Relaxed structures from a DFT study of these cases:
- an O vacancy with added 2 F near the interface of amorphous Al2O3 on amorphous InGaZnO4
- an O vacancy near the interface of amorphous Al2O3 on amorphous InGaZnO4

They can include metastable forms and reference structures, such as a clean host or a free molecule. Learned potentials proposed many of the starting structures, and made any amorphous part.

A periodic cell (Al52F2Ga20In20O157Zn20), relaxed in r2SCAN:
271
Lattice="11 0 0 0 11 0 0 0 25.6374" pbc="T T T"
O 7.591 9.469 0.24
Ga 8.291 3.754 0.331
O 0.291 9.916 0.262
In 2.569 3.947 0.519
O 5.71 7.173 0.646
Zn 6.929 0.236 0.672
Zn 3.56 0.534 0.69
Ga 5.702 5.296 1.087
O 8.972 5.33 1.093
In 3.588 7.508 1.088
O 1.403 7.714 1.131
In 9.428 9.089 1.089
O 5.883 3.223 1.192
In 10.957 6.139 1.17
O 3.848 5.382 1.325
O 3.098 2.196 1.643
O 9.072 2.662 1.627
O 3.371 9.791 1.584
Zn 10.975 2.886 1.66
O 0.408 0.968 1.768
Zn 1.496 9.633 1.851
O 0.936 4.46 2.18
O 5.829 0.276 2.332
O 9.681 7.518 2.543
O 8.842 10.56 2.544
Ga 5.841 2.095 2.587
O 6.417 5.547 2.872
Zn 8.468 5.787 2.965
O 4.349 7.694 3.09
Ga 10.416 0.286 3.151
Ga 2.882 2.006 3.44
Zn 8.883 2.832 3.545
O 0.449 9.704 3.509
In 4.34 9.872 3.47
O 1.119 6.701 3.694
O 7.186 2.044 3.854
O 4.632 2.663 3.897
Zn 5.028 4.676 3.993
Ga 1.367 4.854 3.969
Ga 10.79 7.946 3.971
O 2.95 0.332 4.136
In 7.469 10.908 4.231
O 9.364 4.527 4.257
Zn 2.936 7.102 4.292
In 6.085 7.321 4.308
O 1.66 2.982 4.353
O 10.118 1.437 4.549
O 6.093 9.387 4.453
O 3.235 5.162 4.562
O 7.971 6.889 5.03
Zn 1.662 10.155 5.033
O 3.029 8.818 5.141
Ga 5.742 2.389 5.523
O 6.199 4.2 5.547
Zn 0.134 2.893 5.649
O 8.828 10.081 5.625
O 10.71 8.082 5.763
O 0.858 4.868 5.878
O 6.643 0.887 6.01
In 8.307 4.973 5.973
O 5.081 6.79 6.111
In 2.803 4.014 6.361
O 4.145 2.299 6.573
In 9.84 0.504 6.712
Zn 0.329 6.496 6.734
In 8.745 8.219 6.661
O 0.911 10.713 6.734
In 3.94 8.27 6.956
Zn 2.759 0.881 7.096
O 9.732 2.615 7.067
O 1.511 2.503 7.167
O 4.189 10.363 7.347
Zn 5.663 5.353 7.356
O 9.45 6.238 7.385
O 1.813 7.618 7.595
In 6.406 10.804 7.737
O 7.448 4.416 7.808
O 7.033 8.775 7.789
Ga 0.861 9.225 7.863
O 3.992 4.487 8.028
O 8.453 0.392 8.347
In 8.074 2.55 8.541
Ga 4.382 2.69 8.54
O 10.151 8.891 8.471
O 6.049 1.881 8.634
In 0.253 3.05 8.768
Zn 8.556 5.51 9.023
O 3.325 1.145 9.104
O 4.216 8.282 9.081
O 5.933 6.085 9.237
O 1.955 9.719 9.341
Ga 3.878 10.172 9.251
O 10.958 1.053 9.352
Zn 2.241 7.541 9.57
In 6.331 8.119 9.647
O 9.482 3.833 9.671
O 5.689 10.383 9.862
Zn 1.641 0.516 10.04
O 1.649 3.907 10.035
Ga 9.986 7.908 10.058
O 8.314 7.064 10.206
Ga 4.683 5.273 10.285
In 9.386 0.165 10.351
O 4.508 3.406 10.387
O 0.467 6.899 10.375
Zn 6.027 1.327 10.536
O 7.951 1.708 10.627
O 3.187 6.361 10.762
Ga 2.856 3.025 11.2
O 9.748 9.336 11.247
O 2.163 1.4 11.648
In 1.15 5.304 11.624
In 9.184 2.981 11.714
O 3.412 9.361 11.759
Ga 4.231 7.496 11.928
O 5.441 5.917 11.97
Zn 7.531 6.33 11.961
O 5.919 8.455 11.971
O 5.224 1.197 12.244
Zn 5.058 10.302 12.311
O 10.071 0.932 12.354
O 0.04 3.507 12.37
O 8.255 4.661 12.473
O 2.78 4.205 12.599
Ga 0.827 1.291 12.883
Ga 9.812 8.957 13.056
O 8.327 7.783 13.214
Ga 2.289 9.138 13.244
Zn 4.382 4.857 13.366
O 0.545 8.287 13.394
O 3.259 7.392 13.458
Ga 6.019 2.008 13.642
O 0.363 5.624 13.57
O 7.892 2.196 13.745
O 5.942 3.822 13.836
Ga 6.714 8.445 13.769
O 1.481 10.771 13.789
Al 7.755 4.114 14.074
O 6.304 10.199 14.054
Al 10.997 3.981 14.163
O 0.506 2.206 14.443
Al 0.612 6.968 14.597
O 9.509 9.985 14.56
In 9.396 1.105 14.803
O 9.358 3.848 14.988
O 7.461 5.661 15.012
O 3.067 9.266 15.062
O 5.741 7.627 15.233
O 5.354 1.452 15.32
O 4.13 5.717 15.265
Al 3.607 7.535 15.275
Al 1.871 10.472 15.529
O 10.212 7.244 15.623
O 3.071 3.346 15.73
O 1.969 6.762 15.652
Al 6.217 10.945 15.652
Al 5.827 5.744 15.774
O 0.783 4.27 15.856
Al 2.492 5.032 15.989
Al 9.82 8.985 16.024
Al 1.354 2.52 16.077
Al 8.664 6.467 16.066
O 7.843 0.37 16.239
O 2.172 0.988 16.287
Al 4.597 2.74 16.344
O 8.183 8.236 16.357
O 0.447 9.696 16.356
O 5.767 4.09 16.502
O 10.401 1.919 16.645
Al 9.528 3.524 16.809
O 5.523 9.774 16.763
Al 6.496 8.241 16.902
O 8.833 5.166 17.287
O 3.952 7.691 17.252
O 7.889 2.866 17.462
O 6.607 6.376 17.464
O 2.743 10.204 17.732
Al 7.859 1.155 17.83
Al 6.947 4.37 17.79
O 2.516 5.221 17.777
Al 4.189 9.336 17.835
O 4.305 1.938 17.888
O 1.537 2.614 18.021
Al 2.636 1.068 18.123
Al 1.006 9.617 18.064
Al 2.76 6.873 18.311
O 10.328 3.563 18.513
Al 10.859 1.807 18.619
Al 1.188 4.323 18.63
O 1.415 7.978 18.553
O 10.204 9.111 18.583
O 6.444 0.528 18.669
O 6.78 8.624 18.667
O 0.853 0.234 18.823
O 9.287 0.835 18.812
F 5.497 4.433 18.945
O 0.166 5.797 18.858
Al 9.549 5.093 19.197
Al 7.238 7.019 19.184
Al 10.74 7.481 19.279
O 8.949 6.84 19.356
Al 5.106 1.541 19.485
F 7.74 4.572 19.458
O 4.555 9.331 19.627
Al 9.475 10.316 19.678
Al 6.361 10.019 19.817
O 3.334 0.926 19.88
O 3.513 6.708 19.923
O 1.88 4.258 20.332
O 0.447 1.946 20.434
O 6.077 6.424 20.366
O 6.039 2.739 20.542
O 7.985 10.186 20.532
Al 0.965 0.228 20.716
Al 4.864 7.757 20.748
Al 5.972 4.593 20.756
O 5.53 0.334 20.899
O 9.806 4.737 20.945
O 2.067 9.788 20.856
Al 3.758 10.495 20.942
O 0.12 7.497 21.008
Al 2.934 5.492 21.057
O 10.445 10.384 21.101
Al 1.3 3.014 21.479
O 6.211 8.777 21.454
O 4.338 4.568 21.652
Al 0.06 5.802 21.844
Al 1.668 8.205 21.786
Al 6.609 1.638 21.872
O 3.618 8.238 22
O 1.83 6.303 22.159
Al 7.588 9.616 22.156
O 8.285 2.331 22.277
O 7.15 4.834 22.26
Al 8.844 4.198 22.363
O 0.989 0.504 22.535
O 2.694 2.461 22.504
O 0.466 4.001 22.652
O 3.849 10.927 22.774
Al 10.61 10.263 22.889
O 6.962 0.09 23.016
Al 4.137 3.365 22.951
O 9.062 9.089 23.007
O 9.776 5.958 23.095
O 5.606 2.398 23.16
Al 2.46 0.862 23.319
O 0.776 8.883 23.287
O 5.026 6.427 23.57
Al 4.149 7.898 23.633
Al 6.581 5.746 23.686
Al 9.274 7.473 23.783
Al 5.33 10.82 23.755
Al 8.744 1.757 23.904
O 10.011 0.537 24.214
O 9.32 3.561 24.212
O 7.573 7.161 24.185
Al 0.105 3.942 24.343
O 5.366 9.112 24.254
O 4.056 3.477 24.712
O 2.835 8.04 24.764
O 2.148 0.541 24.981
Al 5.723 2.648 25.038
Al 1.053 8.401 25.024
O 6.691 4.601 25.088
O 5.199 0.807 25.237
O 7.514 1.949 25.189
O 1.003 5.158 25.22
O 10.271 7.675 25.24
Al 6.57 8.217 25.209
O 0.58 2.582 25.362
Al 0.449 0.748 25.535

A periodic cell (Al52F2Ga20In20O157Zn20, charge +1, net moment 1 μB), relaxed in r2SCAN:
271
Lattice="11 0 0 0 11 0 0 0 25.6374" pbc="T T T"
Ga 8.306 3.791 0.349
O 7.552 9.503 0.273
O 0.289 9.95 0.253
In 2.559 3.96 0.529
Zn 6.966 0.284 0.708
Zn 3.566 0.554 0.698
O 5.701 7.191 0.672
In 9.416 9.117 1.036
Ga 5.688 5.307 1.107
O 8.993 5.352 1.136
In 3.58 7.522 1.088
O 5.852 3.233 1.189
In 10.96 6.177 1.177
O 1.404 7.75 1.154
O 3.835 5.393 1.351
O 9.082 2.676 1.619
O 3.345 9.828 1.605
O 3.096 2.211 1.663
Zn 10.978 2.931 1.659
O 0.422 1.012 1.76
Zn 1.468 9.666 1.856
O 0.939 4.498 2.192
O 5.812 0.304 2.365
O 8.785 10.644 2.444
O 9.636 7.588 2.541
Ga 5.774 2.135 2.591
O 6.393 5.566 2.885
Zn 8.457 5.857 2.979
Ga 10.355 0.336 3.079
O 4.292 7.713 3.096
Ga 2.826 2.046 3.454
Zn 8.834 2.907 3.516
O 0.387 9.764 3.502
In 4.267 9.897 3.499
O 1.02 6.738 3.723
O 7.146 2.116 3.832
O 4.576 2.715 3.905
Zn 4.96 4.724 3.977
Ga 1.319 4.895 3.988
Ga 10.717 8.022 3.982
In 7.359 10.939 4.113
O 2.914 0.388 4.184
O 9.36 4.567 4.274
Zn 2.848 7.142 4.253
In 6.028 7.338 4.284
O 1.618 3.028 4.384
O 10.095 1.499 4.483
O 6.016 9.402 4.481
O 3.183 5.217 4.587
O 7.929 6.909 4.989
Zn 1.593 10.224 5.026
O 2.933 8.854 5.114
O 8.752 10.072 5.447
Ga 5.692 2.449 5.503
O 6.145 4.259 5.539
Zn 0.104 2.99 5.673
O 10.641 8.161 5.791
O 6.556 0.913 5.932
O 0.83 4.93 5.913
In 8.261 5.004 5.962
O 5.054 6.842 6.116
In 9.75 0.567 6.442
In 2.773 4.087 6.405
O 4.116 2.368 6.598
In 8.64 8.256 6.578
Zn 0.251 6.549 6.735
O 0.809 10.786 6.717
In 3.858 8.303 6.908
O 9.708 2.647 7.034
Zn 2.703 0.958 7.078
O 1.478 2.572 7.214
Zn 5.63 5.395 7.339
O 4.111 10.411 7.282
O 9.37 6.315 7.395
O 1.724 7.69 7.581
In 6.311 10.822 7.637
O 7.404 4.421 7.783
O 7.023 8.825 7.792
Ga 0.785 9.296 7.838
O 8.402 0.42 8.082
O 3.98 4.535 8.08
In 8.042 2.541 8.476
O 6.037 1.879 8.65
Ga 4.375 2.709 8.555
O 10.093 9.055 8.595
In 0.189 3.059 8.807
Zn 8.47 5.521 9.021
O 4.164 8.327 9.02
O 3.284 1.173 9.099
O 5.939 6.12 9.233
Ga 3.835 10.228 9.182
O 1.917 9.772 9.308
Zn 2.244 7.648 9.541
O 10.904 1.133 9.557
In 6.278 8.159 9.639
O 9.369 3.793 9.665
O 5.653 10.384 9.773
In 9.332 10.88 9.893
Zn 1.606 0.522 10.087
O 1.58 3.903 10.107
Ga 9.974 7.895 10.103
Ga 4.674 5.27 10.243
O 8.308 7.069 10.221
O 0.493 6.944 10.344
O 4.482 3.41 10.387
Zn 6.061 1.22 10.542
O 8.016 1.418 10.546
O 3.189 6.397 10.701
Ga 2.841 2.993 11.207
O 9.758 9.376 11.262
In 1.343 5.451 11.581
O 2.213 1.349 11.687
In 9.037 2.811 11.658
O 3.353 9.325 11.806
Zn 7.507 6.268 11.949
Ga 4.22 7.484 11.935
O 5.869 8.476 11.904
O 5.414 5.894 11.957
O 5.183 1.186 12.231
O 10.888 3.357 12.347
O 8.139 4.534 12.382
Zn 4.952 10.3 12.383
O 2.791 4.213 12.568
O 10.186 1.139 12.745
Ga 9.764 8.892 13.041
Ga 1.029 1.189 13.057
O 8.267 7.744 13.174
O 0.507 8.192 13.341
Ga 2.251 9.043 13.291
Zn 4.382 4.839 13.372
O 3.172 7.271 13.412
O 0.397 5.502 13.476
Ga 5.924 1.954 13.689
O 7.783 2.119 13.653
Ga 6.645 8.413 13.725
O 1.506 10.657 13.92
O 5.881 3.774 13.983
Al 7.752 4.006 14.023
Al 0.069 3.887 14.12
O 6.235 10.169 14.063
O 1.039 2.424 14.353
Al 0.581 6.864 14.541
O 9.512 9.964 14.501
In 9.31 1.104 14.793
O 9.42 3.64 14.838
O 7.517 5.521 14.979
O 5.655 7.507 15.019
O 3.123 9.163 15.065
Al 3.644 7.436 15.232
O 4.107 5.631 15.279
O 5.354 1.394 15.401
O 10.157 7.204 15.505
O 1.937 6.691 15.61
Al 5.834 5.714 15.704
Al 1.971 10.366 15.67
Al 6.22 10.852 15.694
O 3.092 3.352 15.823
Al 9.854 8.96 15.931
O 0.67 4.236 15.967
Al 2.474 5.006 16.033
Al 1.45 2.478 16.088
Al 8.587 6.501 16.067
O 7.852 0.322 16.222
O 2.266 0.946 16.3
Al 4.634 2.75 16.401
O 8.234 8.298 16.375
O 0.451 9.626 16.382
O 10.558 1.846 16.508
Al 9.819 3.54 16.666
O 5.752 4.117 16.727
O 5.634 9.62 16.844
O 8.075 2.857 17.225
O 9.012 5.146 17.167
O 6.75 6.356 17.187
O 3.946 7.596 17.25
Al 6.685 8.162 17.176
Al 7.301 4.453 17.497
O 2.733 10.114 17.653
Al 7.908 1.193 17.771
O 2.518 5.178 17.808
Al 4.187 9.243 17.793
O 4.303 1.948 17.925
O 1.57 2.566 18.037
Al 2.653 1.027 18.134
Al 0.97 9.564 18.102
Al 2.75 6.827 18.322
O 10.372 3.515 18.482
O 6.491 0.585 18.65
Al 10.907 1.77 18.613
O 1.407 7.925 18.559
Al 1.226 4.261 18.68
O 10.23 9.101 18.694
O 0.899 0.201 18.823
O 9.325 0.83 18.765
O 6.902 8.551 18.89
O 0.226 5.729 18.979
F 7.63 4.528 19.245
Al 9.569 5.037 19.163
O 9.005 6.765 19.245
Al 10.756 7.437 19.303
Al 5.115 1.583 19.475
O 4.549 9.341 19.58
Al 9.477 10.343 19.714
Al 6.361 10.075 19.842
O 3.33 0.9 19.876
O 3.517 6.665 19.924
Al 7.532 7.292 19.983
O 0.456 1.923 20.426
O 1.941 4.183 20.366
O 6.061 6.353 20.401
O 5.984 2.892 20.484
O 7.983 10.238 20.573
Al 0.978 0.207 20.727
Al 4.81 7.758 20.719
O 5.544 0.431 20.869
O 9.712 4.75 20.936
O 2.074 9.763 20.858
Al 3.759 10.491 20.93
Al 6.002 4.644 21.021
O 0.093 7.507 21.038
Al 2.916 5.477 21.086
O 10.443 10.409 21.139
O 6.097 8.866 21.42
Al 1.295 2.968 21.509
F 8.224 7.69 21.538
O 4.327 4.609 21.743
Al 0.022 5.804 21.823
Al 1.647 8.197 21.811
Al 6.611 1.654 21.866
O 3.586 8.176 22.006
O 1.788 6.27 22.158
Al 7.635 9.519 22.166
O 8.274 2.356 22.291
Al 8.889 4.201 22.422
O 7.193 4.861 22.372
O 1.02 0.518 22.535
O 2.695 2.466 22.545
O 0.385 3.961 22.627
O 3.875 10.916 22.753
Al 10.618 10.308 22.934
O 6.956 0.073 22.986
Al 4.12 3.374 23.001
O 5.614 2.437 23.146
O 9.806 5.948 23.139
O 9.104 9.234 23.194
Al 2.491 0.848 23.326
O 0.793 8.906 23.298
O 5.068 6.441 23.611
Al 4.152 7.89 23.64
Al 6.629 5.796 23.787
Al 9.302 7.518 23.757
Al 5.355 10.805 23.753
Al 8.739 1.774 23.921
O 10.056 0.627 24.238
O 9.322 3.573 24.25
O 7.611 7.212 24.242
Al 0.111 3.985 24.346
O 5.359 9.106 24.258
O 4.07 3.484 24.747
O 2.836 8.036 24.771
O 2.164 0.554 24.985
Al 1.057 8.419 25.032
Al 5.72 2.634 25.052
O 5.2 0.809 25.23
O 7.504 1.962 25.198
O 6.725 4.642 25.154
O 1.016 5.199 25.218
O 10.294 7.681 25.241
Al 6.56 8.244 25.242
O 0.633 2.639 25.375
Al 0.469 0.796 25.535

A periodic cell (Al52F2Ga20In20O157Zn20, charge +2), relaxed in r2SCAN:
271
Lattice="11 0 0 0 11 0 0 0 25.6374" pbc="T T T"
Ga 8.292 3.77 0.324
O 7.549 9.491 0.281
O 0.285 9.934 0.256
In 2.559 3.948 0.533
Zn 6.937 0.263 0.699
Zn 3.562 0.537 0.69
O 5.702 7.182 0.689
In 9.412 9.105 1.046
Ga 5.684 5.294 1.116
O 8.988 5.323 1.139
In 3.575 7.51 1.094
O 5.852 3.222 1.194
In 10.96 6.162 1.169
O 1.399 7.734 1.157
O 3.833 5.382 1.361
O 9.086 2.704 1.635
O 3.35 9.813 1.613
O 3.099 2.193 1.668
Zn 10.993 2.911 1.662
O 0.41 0.994 1.76
Zn 1.47 9.65 1.855
O 0.934 4.491 2.194
O 5.823 0.299 2.379
O 9.639 7.561 2.546
O 8.794 10.628 2.465
Ga 5.781 2.129 2.601
O 6.391 5.544 2.905
Zn 8.454 5.839 2.984
Ga 10.369 0.309 3.098
O 4.294 7.692 3.112
Ga 2.834 2.025 3.459
Zn 8.844 2.875 3.538
O 0.4 9.739 3.512
In 4.276 9.881 3.505
O 1.034 6.722 3.742
O 7.142 2.118 3.86
O 4.583 2.706 3.921
Zn 4.959 4.708 3.992
Ga 1.324 4.878 3.995
Ga 10.721 7.998 3.987
In 7.369 10.921 4.128
O 2.924 0.37 4.197
O 9.363 4.553 4.264
Zn 2.857 7.127 4.274
In 6.034 7.322 4.307
O 1.618 3.012 4.37
O 10.096 1.477 4.495
O 6.027 9.381 4.478
O 3.188 5.2 4.607
O 7.932 6.887 5.017
Zn 1.605 10.199 5.04
O 2.952 8.834 5.138
Ga 5.697 2.418 5.517
O 8.759 10.059 5.471
O 6.148 4.244 5.584
Zn 0.12 2.944 5.668
O 10.64 8.13 5.797
O 6.549 0.876 5.94
O 0.832 4.902 5.926
In 8.31 4.987 5.975
O 5.057 6.817 6.146
In 2.775 4.066 6.423
In 9.753 0.548 6.478
O 4.124 2.351 6.616
In 8.649 8.247 6.604
Zn 0.274 6.532 6.743
O 0.811 10.757 6.726
In 3.859 8.28 6.946
O 9.697 2.642 7.026
Zn 2.717 0.922 7.095
O 1.483 2.527 7.189
Zn 5.662 5.367 7.342
O 4.114 10.38 7.325
O 9.392 6.291 7.408
O 1.73 7.672 7.602
In 6.318 10.803 7.662
O 7.421 4.428 7.799
O 7.012 8.798 7.802
Ga 0.78 9.279 7.859
O 8.406 0.403 8.12
O 4.002 4.523 8.091
In 8.06 2.528 8.515
Ga 4.384 2.679 8.568
O 10.079 9.034 8.59
O 6.053 1.864 8.652
In 0.208 3.043 8.788
Zn 8.521 5.499 9.037
O 3.289 1.148 9.117
O 4.158 8.302 9.07
O 5.904 6.102 9.222
Ga 3.836 10.206 9.235
O 1.907 9.744 9.332
O 10.901 1.12 9.54
O 9.402 3.794 9.649
Zn 2.212 7.618 9.574
In 6.287 8.145 9.662
O 5.666 10.37 9.8
O 1.649 3.885 10.018
In 9.325 10.894 9.957
Zn 1.595 0.499 10.092
Ga 9.954 7.89 10.104
Ga 4.602 5.25 10.2
O 8.288 7.048 10.218
O 0.456 6.911 10.336
O 4.495 3.386 10.387
Zn 6.087 1.229 10.556
O 8.037 1.47 10.569
O 3.148 6.375 10.727
Ga 2.842 2.973 11.177
O 9.74 9.351 11.271
In 1.177 5.346 11.576
O 2.155 1.367 11.68
In 9.175 2.783 11.71
O 3.374 9.343 11.787
O 5.4 5.863 11.927
Ga 4.203 7.483 11.922
O 5.882 8.43 11.925
Zn 7.516 6.264 11.964
O 5.193 1.184 12.229
O 10.908 3.706 12.249
O 8.127 4.513 12.351
Zn 4.985 10.29 12.396
O 2.811 4.221 12.525
O 10.127 1.059 12.741
Ga 0.947 1.199 13.038
Ga 9.783 8.914 13.069
O 8.286 7.734 13.18
Ga 2.282 9.09 13.294
Zn 4.37 4.861 13.353
O 0.534 8.261 13.387
O 3.238 7.332 13.451
O 0.584 5.612 13.609
Ga 5.931 1.982 13.672
O 7.783 2.155 13.701
Ga 6.68 8.412 13.76
O 5.883 3.814 13.944
O 1.533 10.709 13.912
Al 7.775 4.026 14.02
Al 0.081 3.993 14.063
O 6.244 10.168 14.055
O 1.033 2.507 14.275
O 9.472 9.935 14.544
Al 0.633 6.977 14.636
In 9.303 1.064 14.764
O 9.448 3.739 14.796
O 7.51 5.546 14.965
O 5.705 7.558 15.13
O 3.141 9.211 15.076
O 4.118 5.661 15.258
Al 3.677 7.486 15.266
O 5.341 1.413 15.369
O 10.176 7.239 15.574
Al 5.837 5.697 15.713
O 1.986 6.771 15.711
Al 1.968 10.405 15.658
Al 6.212 10.876 15.68
O 3.087 3.381 15.79
Al 1.431 2.509 16.04
O 0.683 4.258 15.998
Al 2.471 5.036 16.029
Al 9.82 8.979 16
Al 8.594 6.512 16.069
O 7.843 0.33 16.214
O 2.261 0.987 16.278
O 10.558 1.867 16.428
Al 4.614 2.749 16.38
O 8.188 8.285 16.375
O 0.451 9.657 16.367
Al 9.834 3.563 16.624
O 5.757 4.093 16.692
O 5.609 9.678 16.838
Al 6.586 8.132 17.097
O 8.088 2.87 17.189
O 9.016 5.154 17.161
O 6.734 6.315 17.209
O 3.997 7.634 17.271
Al 7.301 4.454 17.485
O 2.723 10.151 17.643
Al 7.907 1.213 17.75
O 2.542 5.188 17.809
Al 4.184 9.296 17.798
O 4.294 1.96 17.909
O 1.559 2.572 18.029
Al 2.646 1.056 18.119
Al 0.973 9.585 18.079
Al 2.758 6.851 18.294
O 10.37 3.519 18.462
O 1.408 7.945 18.543
O 6.492 0.618 18.642
Al 10.909 1.787 18.629
Al 1.231 4.27 18.65
O 10.212 9.105 18.635
O 9.329 0.844 18.74
O 0.885 0.207 18.826
O 6.839 8.539 18.841
O 0.226 5.736 18.961
Al 9.561 5.036 19.138
F 7.64 4.522 19.234
O 9.008 6.772 19.229
Al 10.752 7.446 19.26
Al 5.112 1.606 19.461
O 4.53 9.377 19.581
Al 9.476 10.349 19.68
Al 6.353 10.084 19.807
O 3.319 0.932 19.868
O 3.505 6.687 19.91
Al 7.508 7.294 19.923
O 0.445 1.925 20.435
O 1.93 4.194 20.351
O 6.047 6.36 20.395
O 5.968 2.913 20.48
O 7.978 10.226 20.531
Al 0.974 0.206 20.722
Al 4.8 7.777 20.704
O 5.541 0.449 20.854
O 9.706 4.753 20.919
O 2.087 9.775 20.863
Al 3.766 10.53 20.917
Al 5.985 4.659 21.02
O 0.102 7.508 21.005
Al 2.91 5.489 21.062
O 10.441 10.387 21.115
O 6.073 8.89 21.412
Al 1.295 2.979 21.498
F 8.197 7.707 21.486
O 4.31 4.625 21.75
Al 0.004 5.795 21.811
Al 1.66 8.212 21.805
Al 6.599 1.665 21.852
O 3.579 8.148 22.013
O 1.762 6.279 22.129
Al 7.629 9.512 22.13
O 8.265 2.359 22.277
Al 8.875 4.197 22.407
O 7.181 4.862 22.37
O 1.007 0.504 22.534
O 2.682 2.465 22.544
O 0.38 3.969 22.618
O 3.875 10.922 22.747
Al 10.607 10.296 22.92
O 6.962 0.078 22.972
Al 4.109 3.375 22.999
O 5.607 2.44 23.145
O 9.788 5.957 23.116
O 9.093 9.222 23.171
Al 2.481 0.841 23.32
O 0.78 8.891 23.291
Al 4.148 7.887 23.646
O 5.059 6.433 23.65
Al 5.359 10.799 23.738
Al 6.624 5.789 23.79
Al 9.291 7.517 23.758
Al 8.724 1.755 23.902
O 10.043 0.611 24.231
O 9.318 3.566 24.238
O 7.605 7.204 24.247
Al 0.109 3.963 24.339
O 5.356 9.103 24.261
O 4.062 3.473 24.75
O 2.829 8.031 24.776
O 2.158 0.539 24.982
Al 5.712 2.627 25.05
Al 1.051 8.408 25.029
O 5.203 0.798 25.227
O 7.506 1.963 25.201
O 6.717 4.634 25.157
O 1.012 5.179 25.213
O 10.285 7.668 25.243
Al 6.553 8.236 25.245
O 0.623 2.62 25.374
Al 0.459 0.777 25.528
